Relaxed point defects in CrSiAl3Mo (C2)

Each is one defect in a periodic cell, named by the atoms that it adds and removes. Nearby atoms may have rearranged, and its site needn't be the most stable one. Unless it was free, the lattice is the bulk crystal's, which may come from another functional.

One Mo vacancy (Al48Cr16Mo15Si16), relaxed in r2SCAN:
95
Lattice="0.1222 8.1836 -8.7892 -0.1222 8.1836 8.7892 9.7253 -32.7343 -8.7895" pbc="T T T"
Al 8.617 -21.129 -15.369
Cr 7.392 -16.344 -13.171
Al 8.562 -25.282 -11.007
Mo 8.557 -22.543 -10.992
Al 8.556 -19.83 -10.977
Al 8.556 -17.093 -10.976
Al 6.155 -12.942 -10.987
Al 3.754 -3.463 -10.996
Al 5.008 -10.795 -8.909
Si 9.708 -30.023 -8.808
Al 9.665 -27.279 -8.773
Cr 9.68 -24.589 -8.81
Si 9.689 -21.889 -8.789
Cr 7.314 -20.489 -8.777
Al 9.697 -19.083 -8.782
Si 7.318 -17.774 -8.774
Cr 9.718 -16.37 -8.791
Al 7.343 -14.98 -8.788
Cr 7.342 -12.277 -8.765
Cr 4.902 -8.148 -8.769
Si 4.931 -5.498 -8.796
Si 2.456 -1.431 -8.798
Al 2.511 1.412 -8.779
Mo 3.671 -2.032 -6.657
Al 8.496 -23.875 -6.611
Al 8.495 -21.141 -6.58
Mo 8.488 -18.411 -6.575
Al 6.088 -17.025 -6.599
Al 8.5 -15.692 -6.605
Mo 6.088 -14.289 -6.599
Al 6.082 -11.575 -6.633
Al 6.098 -8.842 -6.585
Al 3.686 -7.509 -6.58
Mo 6.099 -6.105 -6.585
Al 3.692 -4.762 -6.604
Al 3.69 0.676 -6.573
Mo 1.292 2.071 -6.592
Al 1.292 4.767 -6.592
Mo 8.516 -26.583 -6.528
Si 4.862 -1.461 -4.465
Si 7.233 -21.772 -4.372
Cr 9.624 -20.406 -4.38
Cr 7.285 -16.333 -4.415
Al 4.886 -15.059 -4.38
Si 7.256 -13.683 -4.389
Cr 4.873 -12.306 -4.407
Al 7.269 -10.915 -4.384
Si 4.869 -9.592 -4.41
Al 4.844 -6.797 -4.396
Si 2.479 -5.473 -4.376
Cr 4.845 -4.095 -4.419
Al 2.522 -2.729 -4.411
Cr 2.508 -0.039 -4.374
Si 2.498 2.661 -4.395
Al 2.491 5.467 -4.403
Si 0.077 6.792 -4.413
Al 0.078 9.56 -4.398
Al 7.179 -18.98 -4.275
Mo 8.428 -22.545 -2.218
Al 8.457 -19.864 -2.159
Al 6.033 -15.768 -2.197
Al 6.033 -12.983 -2.198
Mo 6.033 -10.241 -2.198
Al 3.632 -8.91 -2.209
Al 6.033 -7.537 -2.198
Mo 3.637 -6.178 -2.177
Al 3.609 -3.497 -2.236
Mo 1.236 -2.061 -2.189
Al 3.626 -0.731 -2.177
Al 1.226 0.628 -2.206
Mo 3.63 2.007 -2.192
Al 1.237 3.371 -2.216
Mo 1.226 6.123 -2.206
Al 1.237 8.811 -2.189
Al 7.179 -15.057 -0.015
Al 4.796 -10.914 -0.011
Cr 4.795 -8.159 -0.013
Si 4.832 -5.404 -0.023
Cr 2.441 -4.038 -0.015
Si 2.385 -1.39 0.019
Al 2.384 1.377 0.003
Cr 2.378 4.085 -0.008
Si 7.203 -17.827 0.07
Al 5.982 -11.575 2.238
Al 3.569 -4.773 2.185
Mo 3.577 -2.044 2.18
Al 1.17 -0.656 2.197
Mo 1.17 2.074 2.197
Al 1.17 4.778 2.197
Al 1.169 7.533 2.197
Cr 2.347 -0.004 4.396
Cr -0.038 4.085 4.403
Si 0.005 6.752 4.403
Al -0.049 9.595 4.384
Al 1.103 3.371 6.611

One Cr vacancy (Al48Cr15Mo16Si16, net moment 1.9 μB), relaxed in r2SCAN:
95
Lattice="0.1222 8.1836 -8.7892 -0.1222 8.1836 8.7892 9.7253 -32.7343 -8.7895" pbc="T T T"
Al 8.628 -21.152 -15.385
Cr 9.781 -20.451 -13.18
Cr 7.404 -16.378 -13.163
Al 8.564 -25.274 -10.996
Mo 8.559 -22.529 -11.002
Al 8.578 -19.8 -10.951
Al 6.159 -12.972 -10.976
Mo 6.167 -10.235 -10.993
Al 3.752 -3.475 -11
Al 8.574 -17.041 -10.868
Al 7.263 -14.905 -8.851
Si 9.678 -30.022 -8.789
Al 9.688 -27.278 -8.774
Cr 9.716 -24.549 -8.796
Si 9.708 -21.828 -8.813
Cr 7.295 -20.497 -8.782
Al 9.695 -18.907 -8.782
Cr 7.323 -12.256 -8.773
Al 4.974 -10.944 -8.774
Cr 4.924 -8.202 -8.807
Si 4.955 -5.489 -8.824
Si 2.486 -1.393 -8.77
Al 2.509 1.36 -8.804
Si 7.152 -17.923 -8.685
Al 8.535 -15.725 -6.691
Mo 8.496 -26.578 -6.567
Al 8.493 -23.862 -6.587
Al 8.493 -21.132 -6.588
Mo 8.469 -18.403 -6.572
Al 6.077 -17.012 -6.565
Mo 6.126 -14.324 -6.61
Al 6.116 -11.605 -6.572
Al 6.095 -8.838 -6.583
Al 3.689 -7.509 -6.591
Mo 6.096 -6.105 -6.597
Al 3.7 -4.773 -6.608
Mo 3.677 -2.042 -6.577
Al 3.685 0.679 -6.601
Mo 1.291 2.103 -6.616
Al 1.277 4.819 -6.599
Si 7.258 -21.853 -4.391
Al 7.293 -19.094 -4.385
Cr 7.276 -16.35 -4.405
Al 4.857 -14.99 -4.402
Si 7.252 -13.652 -4.394
Cr 4.876 -12.276 -4.398
Al 7.282 -10.904 -4.365
Si 4.893 -9.576 -4.402
Al 4.863 -6.816 -4.402
Si 2.458 -5.508 -4.393
Cr 4.868 -4.098 -4.397
Al 2.481 -2.719 -4.376
Si 4.891 -1.413 -4.406
Cr 2.467 0.011 -4.39
Si 2.47 2.711 -4.387
Cr 0.085 4.099 -4.398
Al 2.504 5.451 -4.396
Si 0.142 6.79 -4.429
Al 0.065 9.561 -4.424
Mo 8.412 -22.524 -2.227
Al 8.438 -19.823 -2.186
Al 6.036 -15.728 -2.206
Al 6.04 -12.966 -2.211
Mo 6.052 -10.224 -2.163
Al 3.627 -8.906 -2.199
Al 6.025 -7.55 -2.215
Mo 3.628 -6.161 -2.2
Al 3.653 -3.446 -2.177
Mo 1.259 -2.073 -2.183
Al 3.642 -0.708 -2.228
Mo 3.605 1.988 -2.194
Al 1.218 3.354 -2.201
Mo 1.233 6.113 -2.188
Al 1.228 8.811 -2.217
Al 1.184 0.6 -2.146
Si 2.531 -1.544 -0.065
Si 7.192 -17.766 0.017
Al 7.209 -15.007 -0.007
Al 4.725 -10.944 -0.003
Cr 4.79 -8.203 -0.002
Si 4.782 -5.47 0
Cr 2.407 -4.133 0.006
Al 2.429 1.461 0.028
Cr 2.385 4.128 -0.004
Al 1.147 -0.616 2.102
Al 5.966 -11.582 2.193
Al 3.58 -4.766 2.208
Mo 3.555 -2.018 2.18
Mo 1.188 2.086 2.19
Al 1.166 4.789 2.213
Al 1.159 7.542 2.206
Cr 2.343 -0.024 4.38
Si -0.038 6.801 4.418
Al -0.031 9.562 4.394
Al 1.116 3.38 6.578

One Al vacancy (Al47Cr16Mo16Si16), relaxed in r2SCAN:
95
Lattice="0.1222 8.1836 -8.7892 -0.1222 8.1836 8.7892 9.7253 -32.7343 -8.7895" pbc="T T T"
Al 8.622 -21.17 -15.392
Al 9.73 -23.177 -13.208
Cr 9.764 -20.455 -13.188
Cr 7.418 -16.347 -13.19
Al 8.542 -25.251 -11
Mo 8.531 -22.494 -10.994
Al 8.554 -19.764 -10.987
Al 8.558 -17.011 -10.989
Al 6.154 -13.123 -10.987
Mo 6.155 -10.266 -10.987
Al 3.755 -3.397 -10.986
Al 7.263 -15.064 -8.962
Al 9.716 -27.28 -8.8
Cr 9.705 -24.567 -8.8
Si 9.721 -21.857 -8.805
Cr 7.323 -20.453 -8.787
Al 9.724 -19.092 -8.791
Si 7.328 -17.791 -8.787
Cr 7.316 -12.322 -8.815
Al 4.916 -10.896 -8.776
Cr 4.93 -8.173 -8.777
Si 4.965 -5.464 -8.778
Si 2.495 -1.423 -8.779
Al 2.489 1.355 -8.774
Al 8.463 -15.7 -6.659
Mo 8.5 -26.622 -6.595
Al 8.509 -23.896 -6.609
Al 8.493 -21.156 -6.597
Mo 8.48 -18.416 -6.606
Al 6.079 -17.066 -6.579
Mo 6.092 -14.335 -6.646
Al 6.108 -11.635 -6.593
Al 6.108 -8.882 -6.605
Al 3.687 -4.803 -6.582
Mo 3.687 -2.071 -6.59
Al 3.678 0.655 -6.575
Mo 1.292 2.058 -6.592
Al 1.292 4.761 -6.592
Al 3.724 -7.517 -6.524
Mo 6.095 -6.151 -6.538
Si 7.297 -21.89 -4.37
Al 7.271 -19.08 -4.409
Cr 7.256 -16.357 -4.407
Al 4.859 -14.993 -4.406
Si 7.222 -13.648 -4.406
Cr 4.863 -12.269 -4.398
Al 7.264 -10.886 -4.389
Si 4.859 -9.607 -4.398
Si 2.411 -5.529 -4.377
Cr 4.871 -4.138 -4.369
Al 2.471 -2.729 -4.384
Si 4.871 -1.395 -4.394
Cr 2.482 -0.016 -4.384
Si 2.466 2.693 -4.379
Cr 0.078 4.087 -4.404
Al 2.463 5.459 -4.393
Si 0.071 6.79 -4.417
Al 4.924 -6.88 -4.221
Mo 8.514 -22.489 -2.221
Al 8.422 -19.807 -2.22
Al 6.032 -15.709 -2.197
Al 6.032 -12.917 -2.197
Mo 6.032 -10.134 -2.197
Al 3.629 -8.828 -2.196
Mo 3.551 -6.122 -2.174
Al 3.643 -3.44 -2.176
Mo 1.239 -2.021 -2.196
Al 3.645 -0.701 -2.185
Al 1.27 0.685 -2.193
Mo 3.656 2.057 -2.19
Al 1.249 3.433 -2.193
Mo 1.222 6.163 -2.198
Al 1.192 8.869 -2.201
Si 7.194 -17.762 -0.001
Al 7.206 -14.993 0.011
Al 4.801 -10.886 -0.006
Cr 4.769 -8.163 0.006
Si 4.768 -5.522 -0.024
Cr 2.384 -4.096 0.009
Si 2.391 -1.394 0.022
Cr 0.031 0.002 -0.018
Al 2.457 1.374 0.024
Si 0.051 2.655 -0.017
Cr 2.422 4.096 0.004
Al 5.957 -11.635 2.198
Al 3.571 -4.789 2.202
Mo 3.585 -2.049 2.211
Al 1.17 -0.665 2.197
Mo 1.17 2.05 2.197
Al 1.17 4.746 2.197
Al 1.17 7.507 2.197
Cr 2.308 0.001 4.413
Si -0.034 6.761 4.385
Al -0.027 9.538 4.38
Al 1.091 3.432 6.587

One Si vacancy (Al48Cr16Mo16Si15, net moment 0.2 μB), relaxed in r2SCAN:
95
Lattice="0.1222 8.1836 -8.7892 -0.1222 8.1836 8.7892 9.7253 -32.7343 -8.7895" pbc="T T T"
Al 8.635 -21.156 -15.438
Al 9.774 -23.2 -13.161
Cr 9.774 -20.468 -13.183
Cr 7.377 -16.378 -13.19
Al 8.554 -25.278 -11.004
Mo 8.55 -22.533 -10.983
Al 8.548 -19.807 -10.988
Al 8.566 -17.055 -11.004
Al 6.149 -12.968 -10.998
Mo 6.149 -10.235 -10.992
Al 3.771 -3.452 -10.996
Al 9.698 -27.383 -8.786
Cr 9.715 -24.593 -8.794
Cr 7.323 -20.46 -8.795
Al 9.706 -19.13 -8.792
Si 7.326 -17.776 -8.778
Al 7.456 -14.856 -8.819
Cr 7.198 -12.187 -8.789
Al 4.863 -10.855 -8.79
Cr 4.903 -8.145 -8.794
Si 4.945 -5.446 -8.79
Si 2.497 -1.403 -8.764
Al 2.526 1.379 -8.784
Mo 8.487 -26.605 -6.613
Al 8.488 -23.891 -6.611
Al 8.505 -21.146 -6.606
Mo 8.502 -18.41 -6.588
Al 6.112 -17.028 -6.595
Al 8.516 -15.676 -6.595
Mo 6.105 -14.296 -6.616
Al 6.064 -11.595 -6.578
Al 6.075 -8.846 -6.604
Al 3.674 -7.506 -6.589
Mo 6.099 -6.118 -6.584
Al 3.702 -4.782 -6.57
Mo 3.701 -2.045 -6.598
Al 3.703 0.667 -6.586
Mo 1.299 2.062 -6.598
Al 1.298 4.778 -6.587
Si 7.235 -21.892 -4.412
Al 7.278 -19.054 -4.393
Cr 7.26 -16.354 -4.398
Al 4.857 -14.97 -4.393
Si 7.252 -13.664 -4.396
Cr 4.867 -12.271 -4.396
Al 7.27 -10.909 -4.401
Si 4.869 -9.582 -4.407
Al 4.845 -6.824 -4.392
Si 2.448 -5.552 -4.351
Cr 4.876 -4.07 -4.398
Al 2.496 -2.708 -4.398
Si 4.887 -1.358 -4.41
Cr 2.481 -0.003 -4.392
Si 2.458 2.711 -4.357
Cr 0.095 4.075 -4.392
Al 2.485 5.452 -4.382
Si 0.103 6.764 -4.393
Mo 8.413 -22.515 -2.327
Al 8.417 -19.846 -2.192
Al 6.03 -15.725 -2.204
Al 6.037 -12.966 -2.2
Mo 6.049 -10.209 -2.199
Al 3.641 -8.894 -2.188
Al 6.048 -7.515 -2.192
Mo 3.623 -6.164 -2.189
Al 3.626 -3.459 -2.193
Mo 1.23 -2.052 -2.207
Al 3.621 -0.715 -2.19
Al 1.214 0.662 -2.209
Mo 3.63 2.019 -2.169
Mo 1.227 6.106 -2.163
Al 1.231 8.813 -2.186
Al 1.197 3.358 -2.127
Si 7.168 -17.737 -0.002
Al 7.194 -14.98 -0.005
Al 4.822 -10.87 -0.008
Cr 4.823 -8.152 -0.001
Si 4.803 -5.449 -0.02
Cr 2.392 -4.093 0.009
Si 2.347 -1.396 0.022
Al 2.315 1.483 0.029
Cr 2.494 4.155 0.021
Si 0 10.862 -0.008
Cr 0.003 16.335 -0.001
Al 5.985 -11.606 2.192
Al 3.565 -4.783 2.205
Mo 3.554 -2.034 2.201
Al 1.168 -0.638 2.216
Al 1.175 4.752 2.194
Al 1.172 7.516 2.205
Mo 1.19 2.084 2.292
Cr 2.349 -0.022 4.409
Si -0.038 6.745 4.367
Al -0.042 9.525 4.354
Al 1.1 3.394 6.606
